Relaxed structures from a DFT study of Cl substituting for Si at the coincidence interface of B20 CoSi(001) with O-terminated α-quartz SiO2(0001)

They can include metastable forms and reference structures, such as a clean host or a free molecule. Learned potentials proposed many of the starting structures, and made any amorphous part.

A periodic cell (ClCo64Si63), relaxed in r2SCAN:
128
Lattice="0 8.7648 8.7648 8.7648 0 8.7648 8.7648 8.7648 0" pbc="T T T"
Co 0.633 0.634 0.634
Co 5.003 5.026 0.642
Co 3.725 2.801 1.521
Co 8.128 7.216 1.557
Co 1.52 3.726 2.801
Co 5.988 3.742 2.83
Co 5.94 8.132 2.833
Co 10.319 8.127 2.832
Si 5.085 5.908 2.904
Si 9.413 10.24 2.874
Cl 3.537 3.538 3.538
Co 2.8 1.52 3.727
Co 7.234 5.949 3.748
Co 2.829 5.988 3.743
Si 8.081 8.081 3.702
Co 7.209 10.314 3.747
Co 5.025 0.642 5.005
Co 0.641 5.004 5.026
Co 9.408 5.025 5.028
Co 5.027 9.409 5.026
Co 9.397 9.399 5.034
Si 5.907 2.904 5.086
Co 5.084 5.085 5.085
Si 5.899 7.268 5.083
Si 10.276 7.259 5.071
Si 10.203 11.604 5.131
Co 8.131 2.833 5.941
Si 2.903 5.085 5.908
Si 7.267 5.082 5.901
Co 3.746 7.235 5.95
Co 8.135 7.225 5.941
Co 12.514 7.22 5.93
Si 7.253 9.45 5.896
Si 11.649 9.453 5.896
Co 3.742 2.83 5.989
Co 8.096 11.594 5.957
Co 5.948 3.747 7.236
Co 10.314 3.747 7.21
Co 1.556 8.129 7.216
Co 5.94 8.136 7.225
Co 10.317 8.134 7.211
Co 14.703 8.132 7.211
Co 5.929 12.514 7.221
Co 10.317 12.511 7.226
Si 5.081 5.9 7.268
Si 9.449 5.896 7.254
Si 5.069 10.277 7.26
Si 9.442 10.271 7.275
Si 13.84 10.277 7.258
Si 9.454 14.652 7.262
Co 7.215 1.556 8.13
Si 8.08 3.701 8.082
Co 2.832 5.941 8.133
Co 7.224 5.94 8.136
Co 11.593 5.957 8.098
Si 3.7 8.081 8.082
Si 8.084 8.084 8.085
Si 12.466 8.092 8.076
Co 2.83 10.32 8.128
Co 7.21 10.318 8.135
Co 11.591 10.322 8.132
Si 8.075 12.467 8.093
Si 12.466 12.469 8.092
Co 7.21 14.704 8.133
Si 10.239 2.873 9.415
Co 5.024 5.028 9.41
Co 9.399 5.034 9.399
Si 10.27 7.274 9.443
Co 5.033 9.398 9.4
Co 9.409 9.41 9.411
Co 13.789 9.408 9.403
Co 9.402 13.79 9.409
Si 5.895 7.253 9.45
Si 14.651 7.261 9.455
Si 10.272 11.647 9.458
Si 14.652 11.644 9.454
Si 5.895 11.65 9.453
Si 10.266 16.018 9.451
Si 11.603 5.13 10.204
Si 2.872 9.414 10.24
Co 8.126 2.831 10.32
Si 7.258 5.07 10.277
Co 3.746 7.209 10.315
Co 8.134 7.211 10.319
Co 12.51 7.226 10.318
Si 7.274 9.443 10.272
Si 16.017 9.45 10.268
Si 11.647 9.457 10.274
Co 8.131 11.591 10.323
Co 12.51 11.599 10.321
Si 7.256 13.84 10.277
Si 11.642 13.833 10.274
Co 5.956 8.097 11.594
Co 10.322 8.131 11.592
Si 5.129 10.204 11.604
Si 9.457 10.273 11.648
Si 13.832 10.274 11.643
Co 10.319 12.511 11.6
Co 14.7 12.508 11.599
Si 13.836 14.648 11.644
Si 9.453 14.653 11.645
Si 9.452 5.896 11.651
Co 7.22 5.93 12.515
Si 8.091 8.075 12.468
Si 12.468 8.091 12.467
Co 7.225 10.318 12.511
Co 11.598 10.32 12.512
Si 8.091 12.466 12.47
Si 12.463 12.464 12.464
Si 16.83 12.459 12.475
Co 11.597 14.7 12.508
Si 12.473 16.831 12.46
Si 10.276 7.257 13.841
Co 9.408 9.403 13.791
Si 10.273 11.642 13.834
Si 14.647 11.643 13.837
Co 13.787 13.787 13.788
Si 14.659 16.023 13.836
Si 11.643 13.837 14.648
Co 8.131 7.21 14.704
Si 7.26 9.455 14.653
Si 11.643 9.454 14.654
Co 12.507 11.598 14.701
Si 16.022 13.835 14.661
Si 9.449 10.267 16.018
Si 13.834 14.66 16.023
Si 12.459 12.474 16.832
Si 16.843 16.844 16.845

A periodic cell (ClCo81O84Si115), relaxed in r2SCAN with the first 53 atoms held:
281
Lattice="8.7644 0 0 -4.3822 17.5288 0 0.4487 0.4788 22.386" pbc="T T T"
Si 4.961 2.106 0.055
Si 5.24 7.024 0.192
Co 1.742 8.999 0.379
Si 0.798 11.449 0.407
Si 0.875 2.585 0.453
Si -3.545 15.672 0.505
Si 0.904 15.664 0.513
Co 1.72 0.313 0.612
Co 6.08 4.742 0.554
Co 1.71 4.808 0.555
Si 0.775 6.864 0.585
Co 6.117 9.206 0.722
Co 1.696 13.531 0.729
Co 6.09 0.322 0.773
Co -2.66 13.545 0.801
Si -0.496 4.602 1.247
Si 8.269 0.207 1.279
Si -0.508 8.976 1.32
Si 3.877 13.313 1.329
Si 3.868 0.141 1.441
Co 3.057 2.437 1.383
Si 3.843 4.599 1.356
Co -1.408 6.84 1.446
Co 3.075 6.915 1.446
Si 3.875 9.056 1.356
Co -1.292 11.284 1.366
Si -0.504 13.457 1.439
Co 7.423 2.461 1.516
Co 2.893 11.208 1.535
Co -1.381 15.606 1.588
Co 3.031 15.618 1.562
Si 5.923 9.866 20.24
Si 1.779 1.91 20.289
Si 1.935 6.838 20.293
Si 1.665 12.05 20.29
Si -2.712 14.77 20.303
Si 1.408 17.558 20.334
Si 5.902 5.007 20.362
O 5.599 11.293 20.96
O 2.257 5.487 21.055
O 2.32 0.68 21.152
O 5.605 1.396 21.216
O 0.958 2.953 21.24
O -2.026 13.551 21.185
O 5.63 6.295 21.336
O 5.339 15.816 21.296
O 1.158 16.252 21.252
O 1.503 8 21.426
O 6.083 8.739 21.401
O 1.635 10.843 21.438
O 1.351 13.187 21.415
O 6.093 3.86 21.544
Si -2.283 12.115 22.076
Co 0.837 1.566 2.687
Co 5.188 1.589 2.739
Si 1.706 3.797 2.691
Si 6.034 3.792 2.654
Co 0.837 5.942 2.71
Co 5.183 5.953 2.684
Si 1.687 8.2 2.692
Si 6.04 8.173 2.728
Co 0.755 10.288 2.694
Co 5.198 10.339 2.788
Si -2.732 12.514 2.776
Si 1.66 12.569 2.796
Co 0.802 14.725 2.846
Co 5.153 14.712 2.783
Si -2.719 16.945 2.788
Si 1.685 16.94 2.817
Si -1.331 5.949 3.525
Si 3.063 5.974 3.541
Si -1.354 10.359 3.544
Si 3.049 1.586 3.564
Si 7.441 1.589 3.57
Co -0.405 3.723 3.599
Co 3.931 3.713 3.604
Co -0.444 8.097 3.617
Co 3.939 8.116 3.634
Si 3.043 10.353 3.582
Si 3.04 14.734 3.635
Co -0.458 12.489 3.684
Co 3.913 12.48 3.68
Si -1.348 14.741 3.653
Co -0.452 16.874 3.708
Co 3.946 16.889 3.675
Co 6.131 0.266 4.946
Si 5.254 2.401 4.942
Co 1.754 4.633 4.875
Co 6.127 4.627 4.858
Si 0.88 6.777 4.925
Si 5.253 6.763 4.917
Co 1.731 9.032 4.884
Co 6.104 9.021 4.896
Co -2.655 13.411 4.936
Co 1.737 0.271 4.951
Si 0.872 2.394 4.96
Si 0.855 11.169 4.965
Si 5.246 11.172 4.984
Co 1.723 13.41 4.977
Si -3.525 15.569 5.014
Si 0.851 15.561 5.056
Si -0.499 4.595 5.728
Si 3.885 4.573 5.739
Si -0.529 8.98 5.74
Si 8.254 0.218 5.822
Co 3.004 2.425 5.842
Co 7.402 2.458 5.802
Co -1.375 6.816 5.765
Co 3.015 6.825 5.796
Si 3.868 8.971 5.764
Co -1.375 11.224 5.843
Co 2.969 11.221 5.844
Si -0.525 13.394 5.839
Si 3.862 13.352 5.808
Si 3.848 0.212 5.855
Co -1.387 15.635 5.9
Co 2.992 15.621 5.868
Co 0.797 1.524 7.135
Co 5.184 1.533 7.063
Si 1.695 3.738 7.125
Co 0.835 5.903 7.064
Co 5.205 5.901 7.058
Si 1.696 8.126 7.133
Si 6.062 8.139 7.091
Co 0.815 10.245 7.063
Co 5.17 10.282 7.099
Co 5.15 14.689 7.125
Si 6.09 3.731 7.166
Si -2.71 12.546 7.17
Co 0.81 14.677 7.197
Si -2.721 16.903 7.297
Si 1.667 16.97 7.278
Si 1.656 12.48 7.358
Co 3.941 3.734 7.92
Si 3.053 5.946 7.923
Si -1.292 5.99 7.919
Co -0.444 8.091 7.934
Si 2.998 10.279 7.916
Si 3.007 14.697 7.923
Si 7.391 1.565 7.969
Co -0.406 3.774 7.959
Co 3.905 8.069 8.035
Si -1.235 10.424 8.028
Co 3.924 12.452 7.985
Co -0.533 12.6 8.024
Si -1.44 14.768 8.017
Si 3.124 1.573 8.098
Co 3.864 16.93 8.065
Co -0.433 16.871 8.211
Co 6.181 4.718 9.199
Co 6.145 9.042 9.161
Co 1.613 0.315 9.333
Co 1.72 4.657 9.255
Si 5.316 6.797 9.321
Co -2.754 13.293 9.289
Si 0.841 6.809 9.417
Co 1.769 8.925 9.383
Si 5.242 11.1 9.426
Co 1.776 16.015 9.395
Co 5.511 0.909 9.536
Si 0.803 2.421 9.53
Co 0.665 11.115 9.471
Co 2.024 13.391 9.518
Co -0.184 14.444 9.771
Co 4.032 14.992 9.819
Co 7.238 2.674 9.867
Si 4.047 4.687 9.913
Co 2.939 11.085 9.947
Si -0.498 9.126 9.985
Co 3.079 2.55 10.107
Co -1.307 6.996 10.126
Si 4.02 9.034 10.135
Si -0.481 4.738 10.164
Co 2.995 6.691 10.212
Si 3.203 17.656 10.173
Si 3.614 0.252 10.431
Si -0.973 12.426 10.399
Si 4.081 12.919 10.564
Cl -3.04 15.96 10.709
Si 1.762 14.784 11.237
Si 5.687 2.174 11.37
Si 1.913 5.12 11.407
Si 1.586 10.032 11.403
O 4.045 8.085 11.571
O 3.73 17.756 11.742
O 0.224 4.959 11.884
O 0.207 14.991 11.87
O 4.245 2.772 11.977
O 7.142 6.802 11.983
O -1.283 12.083 11.993
O -0.949 17.272 12.005
O 0.15 9.927 12.244
O 4.305 12.757 12.194
O 2.526 9.78 12.744
O 2.55 14.689 12.663
O 6.476 1.933 12.805
O 2.541 4.548 12.793
Si -0.683 5.975 12.934
Si -0.43 16.057 12.95
Si 7.826 1.056 13.101
Si 3.621 8.64 13.064
Si -0.556 11.134 13.084
Si 3.64 3.488 13.323
Si 3.665 13.719 13.322
O 0.316 1.974 13.572
O 0.454 6.829 13.694
O 4.87 9.298 13.807
O 0.527 12.028 13.881
O -1.472 15.241 13.873
O 0.651 16.727 13.928
O 7.342 4.986 13.972
O 2.994 7.454 13.963
O 4.786 14.66 13.951
O 4.778 4.277 14.111
O -1.536 10.398 14.101
O 2.89 2.367 14.189
O 3.118 17.572 14.314
O 3.003 12.796 14.458
Si 1.407 2.064 14.779
Si 1.632 7.078 14.765
Si -2.641 14.655 14.83
Si 6.135 4.55 14.948
Si 6.033 9.649 14.859
Si 1.763 17.073 15.039
Si 1.62 12.239 15.055
O -2.37 13.159 15.424
O 1.46 0.643 15.514
O 1.88 5.75 15.632
O 6.542 8.278 15.551
O 6.539 3.194 15.714
O 1.203 8.295 15.731
O 1.062 3.243 15.825
O 1.957 10.831 15.75
O 2.12 15.73 15.853
O 5.599 0.72 16.014
O 5.839 5.747 15.989
O 5.512 10.686 15.982
O 1.053 13.309 16.132
O -2.896 15.596 16.103
Si 1.474 9.589 16.648
Si 5.894 12.137 16.593
Si 1.443 4.575 16.656
Si 6.097 7.189 16.665
Si -2.993 17.085 16.697
Si 6.003 2.095 16.78
Si 1.488 14.675 16.899
O 4.712 7.678 17.336
O 4.542 12.65 17.311
O 0.095 9.996 17.378
O 4.714 2.696 17.535
O 0.11 4.985 17.47
O 4.383 17.209 17.52
O 2.701 4.376 17.644
O 0.172 15.328 17.552
O -1.689 17.281 17.624
O 2.628 9.281 17.725
O -1.672 11.959 17.679
O 7.207 1.817 17.812
O 7.266 7.061 17.775
O 2.613 14.338 18.009
Si 3.816 8.456 18.427
Si -0.638 10.967 18.432
Si 3.788 3.572 18.528
Si -0.536 6.003 18.546
Si 3.784 13.364 18.545
Si -0.668 16.366 18.473
Si 8.178 0.77 18.575
O 0.699 1.542 19.134
O 0.344 17.438 19.132
O 4.735 9.515 19.23
O 0.459 11.849 19.237
O 4.743 4.63 19.328
O 0.65 6.791 19.289
O 4.9 14.183 19.351
O 3.203 7.397 19.459
O -1.438 10.014 19.465
O 3.053 12.258 19.5
O -1.512 15.443 19.486
O 3.046 2.63 19.576
O 7.303 5.181 19.594
O 2.911 17.57 19.718

A periodic cell (ClCo81O84Si115), relaxed in r2SCAN with the first 53 atoms held:
281
Lattice="8.7644 0 0 -4.3822 17.5288 0 0.4487 0.4788 22.386" pbc="T T T"
Si 4.961 2.106 0.055
Si 5.24 7.024 0.192
Co 1.742 8.999 0.379
Si 0.798 11.449 0.407
Si 0.875 2.585 0.453
Si -3.545 15.672 0.505
Si 0.904 15.664 0.513
Co 1.72 0.313 0.612
Co 6.08 4.742 0.554
Co 1.71 4.808 0.555
Si 0.775 6.864 0.585
Co 6.117 9.206 0.722
Co 1.696 13.531 0.729
Co 6.09 0.322 0.773
Co -2.66 13.545 0.801
Si -0.496 4.602 1.247
Si 8.269 0.207 1.279
Si -0.508 8.976 1.32
Si 3.877 13.313 1.329
Si 3.868 0.141 1.441
Co 3.057 2.437 1.383
Si 3.843 4.599 1.356
Co -1.408 6.84 1.446
Co 3.075 6.915 1.446
Si 3.875 9.056 1.356
Co -1.292 11.284 1.366
Si -0.504 13.457 1.439
Co 7.423 2.461 1.516
Co 2.893 11.208 1.535
Co -1.381 15.606 1.588
Co 3.031 15.618 1.562
Si 5.923 9.866 20.24
Si 1.779 1.91 20.289
Si 1.935 6.838 20.293
Si 1.665 12.05 20.29
Si -2.712 14.77 20.303
Si 1.408 17.558 20.334
Si 5.902 5.007 20.362
O 5.599 11.293 20.96
O 2.257 5.487 21.055
O 2.32 0.68 21.152
O 5.605 1.396 21.216
O 0.958 2.953 21.24
O -2.026 13.551 21.185
O 5.63 6.295 21.336
O 5.339 15.816 21.296
O 1.158 16.252 21.252
O 1.503 8 21.426
O 6.083 8.739 21.401
O 1.635 10.843 21.438
O 1.351 13.187 21.415
O 6.093 3.86 21.544
Si -2.283 12.115 22.076
Co 0.835 1.569 2.683
Co 5.19 1.593 2.734
Si 1.704 3.8 2.692
Si 6.037 3.795 2.656
Co 0.833 5.942 2.713
Co 5.182 5.952 2.689
Si 1.686 8.195 2.696
Si 6.038 8.169 2.73
Co 0.754 10.282 2.694
Co 5.195 10.335 2.79
Si -2.735 12.509 2.774
Si 1.658 12.563 2.79
Co 0.804 14.725 2.837
Co 5.152 14.71 2.778
Si -2.723 16.944 2.778
Si 1.686 16.941 2.809
Si -1.333 5.95 3.536
Si 3.061 5.976 3.545
Si -1.357 10.349 3.543
Si 3.051 1.591 3.555
Si 7.442 1.592 3.567
Co -0.411 3.728 3.603
Co 3.933 3.717 3.605
Co -0.447 8.089 3.625
Co 3.939 8.112 3.64
Si 3.04 10.349 3.585
Si -1.352 14.73 3.64
Si 3.04 14.728 3.628
Co -0.461 12.478 3.668
Co 3.912 12.476 3.681
Co -0.451 16.873 3.696
Co 3.944 16.883 3.669
Co 1.738 0.275 4.925
Co 6.139 0.265 4.936
Si 0.875 2.406 4.946
Si 5.255 2.403 4.939
Co 1.75 4.633 4.878
Co 6.129 4.629 4.866
Si 0.868 6.769 4.941
Si 5.259 6.761 4.933
Co 1.727 9.025 4.888
Co 6.103 9.013 4.899
Co -2.661 13.406 4.939
Si 0.852 11.159 4.959
Si 5.24 11.167 4.984
Co 1.729 13.398 4.963
Si -3.535 15.556 5.004
Si 0.864 15.563 5.025
Si 3.881 4.58 5.739
Si -0.532 8.966 5.749
Si 3.853 0.211 5.827
Si 8.255 0.198 5.812
Co 3.01 2.429 5.825
Co 7.397 2.457 5.811
Si -0.506 4.586 5.755
Co -1.371 6.796 5.815
Co 3.007 6.828 5.799
Si 3.865 8.972 5.768
Co -1.387 11.218 5.832
Co 2.965 11.223 5.848
Si -0.514 13.364 5.806
Si 3.862 13.351 5.817
Co -1.394 15.625 5.856
Co 2.994 15.61 5.866
Co 0.784 1.53 7.076
Co 5.206 1.504 7.051
Si 1.685 3.73 7.147
Co 0.821 5.882 7.088
Co 5.205 5.892 7.073
Si 1.685 8.121 7.145
Si 6.063 8.133 7.103
Co 0.806 10.248 7.06
Co 5.16 10.289 7.101
Co 0.815 14.686 7.126
Co 5.15 14.701 7.137
Si 6.096 3.725 7.181
Si -2.73 12.54 7.194
Si -2.712 16.927 7.209
Si 1.642 12.487 7.345
Si 1.686 16.945 7.28
Si 7.404 1.505 7.937
Co 3.946 3.723 7.893
Si 3.043 5.957 7.916
Co -0.448 8.099 7.942
Si 2.99 10.287 7.924
Si -1.363 14.67 7.884
Si 2.948 14.66 7.94
Co -0.432 3.734 7.993
Co 3.911 8.09 8.024
Si -1.26 10.421 8.005
Co 3.896 12.482 8.01
Co -0.548 12.569 8.017
Si 3.17 1.585 8.064
Si -1.243 5.958 8.068
Co -0.454 16.843 8.12
Co 3.911 16.875 8.088
Co 1.684 0.387 9.217
Co 6.101 4.705 9.207
Co 6.13 9.072 9.158
Co 1.742 4.684 9.262
Si 5.31 6.802 9.311
Co -2.732 13.391 9.333
Co 1.743 8.924 9.377
Co 0.682 11.124 9.435
Si 5.234 11.127 9.438
Co 1.717 16.001 9.407
Si 0.821 2.489 9.504
Si 0.793 6.776 9.463
Co 5.341 0.761 9.579
Co 1.865 13.338 9.59
Si -2.719 15.716 9.719
Co 3.947 14.988 9.821
Co 7.18 2.402 9.861
Si 3.95 4.684 9.881
Co -0.521 14.941 9.925
Si -0.51 9.187 9.982
Co 2.923 11.085 9.959
Co 3.136 2.506 10.082
Si 4.007 9.037 10.141
Co 3 6.732 10.162
Co -1.329 7.139 10.21
Si 3.226 17.62 10.167
Si -0.798 12.64 10.37
Si -0.917 17.481 10.485
Si 4.059 12.924 10.575
Cl 6.805 4.104 11.192
Si 1.685 14.771 11.265
Si 5.615 1.867 11.432
Si 1.882 5.184 11.44
Si 1.562 10.033 11.391
O 4.012 8.094 11.581
O 3.85 17.594 11.725
O -1.168 12.227 11.94
O 4.231 2.566 11.996
O 7.239 6.924 12.011
O 0.178 15.002 11.986
O -1.142 17.187 12.123
O 0.092 9.972 12.18
O 4.271 12.748 12.204
O 0.519 5.25 12.291
O 2.873 4.635 12.611
O 2.561 14.724 12.649
O 2.461 9.776 12.749
O 6.446 1.619 12.822
Si -0.611 6.142 13.046
Si -0.6 11.18 13.04
Si 7.875 0.871 13.094
Si 3.542 8.621 13.074
Si -0.468 16.056 13.075
Si 3.709 3.454 13.282
Si 3.643 13.727 13.325
O 0.273 1.899 13.576
O 2.873 7.422 13.914
O 4.764 9.262 13.87
O 0.475 11.974 13.943
O 7.352 5.116 14.024
O 0.225 7.166 13.99
O -1.685 10.445 13.953
O 4.795 14.635 13.951
O -1.451 15.214 14.025
O 0.634 16.779 13.985
O 4.89 4.13 14.103
O 2.811 2.461 14.158
O 3.196 17.393 14.32
O 2.949 12.82 14.453
Si 1.374 2.052 14.772
Si 5.987 9.659 14.831
Si 1.577 7.108 14.85
Si -2.679 14.639 14.899
Si 6.171 4.59 14.97
Si 1.597 12.22 15.08
Si 1.801 17.058 15.067
O 1.514 0.617 15.482
O 1.808 5.667 15.534
O 6.539 8.312 15.54
O -2.392 13.15 15.477
O 6.629 3.281 15.796
O 1.988 10.818 15.764
O 1 3.178 15.869
O 2.083 15.704 15.885
O 5.725 0.77 16.004
O 5.743 5.79 15.973
O 1.409 8.236 15.979
O 5.511 10.684 15.986
O 1.032 13.275 16.175
O -2.989 15.583 16.156
Si 1.406 4.547 16.634
Si 6.057 7.224 16.647
Si 5.865 12.122 16.629
Si 1.518 9.633 16.744
Si -3.018 17.098 16.695
Si 6.041 2.153 16.799
Si 1.457 14.651 16.93
O 4.667 7.753 17.3
O 4.501 12.634 17.322
O 0.086 10.037 17.367
O 4.697 2.712 17.496
O 0.096 5.008 17.46
O 4.342 17.285 17.477
O 2.68 4.38 17.618
O 0.138 15.314 17.565
O -1.718 17.271 17.636
O -1.715 11.957 17.731
O 7.221 7.062 17.767
O 7.177 1.882 17.906
O 2.623 9.438 17.894
O 2.586 14.333 18.044
Si 3.8 8.49 18.444
Si -0.648 10.977 18.449
Si 3.775 3.58 18.506
Si -0.553 6.022 18.537
Si -0.682 16.37 18.482
Si 8.161 0.798 18.59
Si 3.772 13.366 18.56
O 0.699 1.536 19.144
O 0.342 17.438 19.129
O 4.753 9.512 19.239
O 0.456 11.863 19.24
O 4.741 4.623 19.324
O 0.638 6.799 19.294
O 4.904 14.189 19.341
O 3.198 7.391 19.445
O -1.423 10.008 19.486
O 3.062 12.258 19.525
O -1.508 15.451 19.509
O 3.037 2.633 19.557
O 7.299 5.191 19.594
O 2.913 17.558 19.723

A periodic cell (ClCo81O84Si115), relaxed in r2SCAN with the first 53 atoms held:
281
Lattice="8.7644 0 0 -4.3822 17.5288 0 0.4487 0.4788 22.386" pbc="T T T"
Si 4.961 2.106 0.055
Si 5.24 7.024 0.192
Co 1.742 8.999 0.379
Si 0.798 11.449 0.407
Si 0.875 2.585 0.453
Si -3.545 15.672 0.505
Si 0.904 15.664 0.513
Co 1.72 0.313 0.612
Co 6.08 4.742 0.554
Co 1.71 4.808 0.555
Si 0.775 6.864 0.585
Co 6.117 9.206 0.722
Co 1.696 13.531 0.729
Co 6.09 0.322 0.773
Co -2.66 13.545 0.801
Si -0.496 4.602 1.247
Si 8.269 0.207 1.279
Si -0.508 8.976 1.32
Si 3.877 13.313 1.329
Si 3.868 0.141 1.441
Co 3.057 2.437 1.383
Si 3.843 4.599 1.356
Co -1.408 6.84 1.446
Co 3.075 6.915 1.446
Si 3.875 9.056 1.356
Co -1.292 11.284 1.366
Si -0.504 13.457 1.439
Co 7.423 2.461 1.516
Co 2.893 11.208 1.535
Co -1.381 15.606 1.588
Co 3.031 15.618 1.562
Si 5.923 9.866 20.24
Si 1.779 1.91 20.289
Si 1.935 6.838 20.293
Si 1.665 12.05 20.29
Si -2.712 14.77 20.303
Si 1.408 17.558 20.334
Si 5.902 5.007 20.362
O 5.599 11.293 20.96
O 2.257 5.487 21.055
O 2.32 0.68 21.152
O 5.605 1.396 21.216
O 0.958 2.953 21.24
O -2.026 13.551 21.185
O 5.63 6.295 21.336
O 5.339 15.816 21.296
O 1.158 16.252 21.252
O 1.503 8 21.426
O 6.083 8.739 21.401
O 1.635 10.843 21.438
O 1.351 13.187 21.415
O 6.093 3.86 21.544
Si -2.283 12.115 22.076
Co 0.837 1.566 2.685
Co 5.191 1.589 2.736
Si 1.706 3.799 2.688
Si 6.035 3.793 2.653
Co 0.837 5.944 2.709
Co 5.184 5.955 2.684
Si 1.689 8.2 2.695
Si 6.043 8.174 2.731
Co 0.757 10.285 2.696
Co 5.202 10.338 2.793
Si -2.729 12.511 2.779
Si 1.664 12.564 2.796
Co -3.607 14.708 2.783
Co 0.809 14.723 2.842
Si -2.72 16.943 2.784
Si 1.689 16.941 2.813
Si -1.33 5.952 3.527
Si 3.065 5.977 3.541
Si 3.053 1.587 3.558
Si 7.443 1.588 3.568
Co -0.406 3.725 3.594
Co 3.933 3.712 3.6
Co -0.443 8.098 3.624
Co 3.943 8.118 3.636
Si -1.349 10.353 3.554
Si 3.047 10.354 3.588
Si -1.345 14.73 3.645
Si 3.046 14.73 3.633
Co -0.455 12.474 3.678
Co 3.921 12.478 3.689
Co -0.447 16.873 3.7
Co 3.947 16.884 3.676
Co 1.743 0.273 4.937
Co 6.135 0.261 4.946
Si 0.875 2.398 4.949
Si 5.258 2.397 4.939
Co 1.754 4.632 4.869
Co 6.13 4.624 4.854
Si 0.881 6.779 4.926
Si 5.26 6.767 4.917
Co 1.732 9.029 4.889
Co 6.113 9.02 4.904
Co -2.645 13.402 4.949
Si 0.86 11.159 4.974
Si 5.258 11.168 4.997
Co 1.737 13.4 4.975
Si -3.527 15.558 5.011
Si 0.872 15.561 5.034
Si -0.499 4.591 5.723
Si 3.885 4.575 5.727
Si 3.861 0.212 5.838
Si 8.252 0.209 5.821
Co 3.015 2.427 5.834
Co 7.4 2.452 5.799
Co -1.366 6.82 5.775
Co 3.012 6.826 5.791
Si -0.519 8.974 5.768
Si 3.868 8.974 5.765
Co 2.978 11.228 5.848
Si -0.497 13.351 5.816
Si 3.878 13.357 5.822
Co -1.365 11.199 5.882
Co -1.38 15.631 5.864
Co 3.004 15.611 5.876
Co 5.205 5.89 7.037
Co 0.782 1.536 7.101
Co 5.201 1.514 7.067
Si 1.694 3.739 7.116
Co 0.828 5.897 7.058
Si 6.086 8.142 7.102
Co 0.834 10.243 7.085
Co 5.174 10.269 7.108
Co 0.835 14.683 7.145
Co 5.174 14.704 7.148
Si 6.093 3.72 7.16
Si 1.686 8.121 7.155
Si -2.706 12.516 7.199
Si -2.709 16.923 7.224
Si 1.681 16.952 7.289
Si 1.665 12.499 7.351
Co 3.948 3.733 7.911
Co -0.415 3.762 7.946
Si 3.039 5.941 7.91
Si -1.281 5.997 7.928
Si 3.016 10.313 7.928
Si -1.344 14.652 7.858
Si 7.397 1.535 7.974
Co -0.439 8.096 7.984
Co 3.917 8.055 7.995
Co -0.529 12.541 8.037
Co 3.925 12.489 8.011
Si 2.986 14.674 7.955
Si 3.16 1.593 8.076
Co 3.898 16.913 8.081
Si -1.153 10.327 8.158
Co -0.446 16.848 8.199
Co 1.696 0.366 9.236
Co 1.693 4.67 9.24
Co 6.179 4.719 9.176
Co 6.074 9.013 9.191
Si 5.245 6.73 9.261
Co 1.812 8.98 9.338
Co -2.682 13.367 9.33
Si 5.275 11.134 9.378
Co 0.839 11.193 9.422
Co 1.752 15.987 9.409
Si 0.792 2.434 9.507
Si 0.803 6.861 9.454
Co 5.48 0.839 9.584
Co 1.991 13.363 9.615
Si -2.567 15.694 9.722
Co 4.058 15.05 9.805
Co 7.234 2.634 9.864
Si 4.03 4.654 9.911
Co -0.413 14.724 9.861
Co 3.055 11.095 9.982
Co 3.068 2.532 10.112
Si 3.972 8.981 10.096
Si -0.493 4.68 10.173
Co 2.973 6.677 10.204
Co -1.416 6.88 10.195
Si 3.221 17.569 10.2
Si -0.734 12.537 10.387
Si -0.843 17.7 10.482
Si 4.147 12.971 10.566
Cl -1.662 8.912 11.06
Si 1.459 10.032 11.344
Si 1.707 14.782 11.267
Si 5.707 2.116 11.383
Si 1.942 5.072 11.397
O 4.03 8.033 11.534
O 3.825 17.672 11.749
O 0.274 4.867 11.89
O -1.159 12.142 11.938
O 4.276 2.725 11.993
O 6.943 6.319 11.974
O 0.187 15.007 11.953
O -1.1 17.211 12.062
O 4.31 12.792 12.201
O 2.693 9.946 12.488
O 0.316 10.046 12.498
O 2.566 14.743 12.657
O 6.526 1.861 12.794
O 2.604 4.545 12.787
Si -0.709 5.789 12.948
Si 3.586 8.695 12.983
Si -0.464 16.068 13.025
Si 7.876 0.991 13.1
Si -0.552 11.234 13.138
Si 3.684 3.47 13.33
Si 3.648 13.743 13.329
O 0.352 1.929 13.569
O 0.32 6.825 13.647
O 4.824 9.254 13.819
O 2.812 7.578 13.853
O 0.632 16.788 13.947
O -1.645 10.494 14.041
O 0.387 12.198 14.032
O 4.776 14.666 13.978
O -1.471 15.239 13.967
O 4.837 4.244 14.112
O 7.464 4.809 14.077
O 2.918 2.364 14.202
O 3.137 17.53 14.326
O 2.948 12.82 14.441
Si 1.513 7.109 14.704
Si 1.433 2.056 14.783
Si 5.995 9.675 14.835
Si -2.668 14.652 14.883
Si 6.172 4.505 14.988
Si 1.592 12.261 15.101
Si 1.773 17.06 15.055
O 1.483 0.64 15.529
O 6.553 8.323 15.538
O -2.397 13.156 15.458
O 1.832 5.774 15.555
O 1.095 8.286 15.724
O 1.929 10.792 15.668
O 1.078 3.249 15.811
O 6.525 3.168 15.796
O 2.099 15.685 15.831
O 5.878 5.772 15.946
O 5.464 10.686 15.982
O 5.635 0.683 16.069
O -2.938 15.592 16.153
O 1.122 13.257 16.287
Si 1.447 4.604 16.614
Si 6.122 7.211 16.638
Si 1.454 9.58 16.615
Si 5.856 12.126 16.61
Si -3.01 17.094 16.718
Si 5.979 2.068 16.842
Si 1.502 14.685 16.95
O 4.736 7.672 17.331
O 4.499 12.659 17.307
O 0.108 10.028 17.381
O 4.664 2.665 17.546
O 0.124 4.995 17.456
O 4.35 17.24 17.509
O 2.721 4.423 17.596
O 0.172 15.349 17.561
O 7.29 7.073 17.75
O 2.639 9.257 17.659
O -1.713 11.942 17.7
O -1.712 17.284 17.654
O 7.161 1.828 17.906
O 2.635 14.421 18.073
Si 3.821 8.455 18.404
Si -0.646 10.974 18.44
Si 3.767 3.595 18.516
Si -0.532 6.008 18.533
Si -0.674 16.376 18.486
Si 8.164 0.77 18.604
Si 3.776 13.383 18.555
O 0.696 1.531 19.143
O 0.342 17.451 19.133
O 4.733 9.515 19.225
O 4.743 4.63 19.323
O 0.646 6.788 19.296
O 0.442 11.86 19.253
O 4.918 14.171 19.349
O 3.191 7.406 19.444
O -1.433 10.005 19.47
O 3.044 12.265 19.492
O -1.503 15.443 19.5
O 3.013 2.667 19.565
O 7.294 5.189 19.576
O 2.92 17.542 19.744
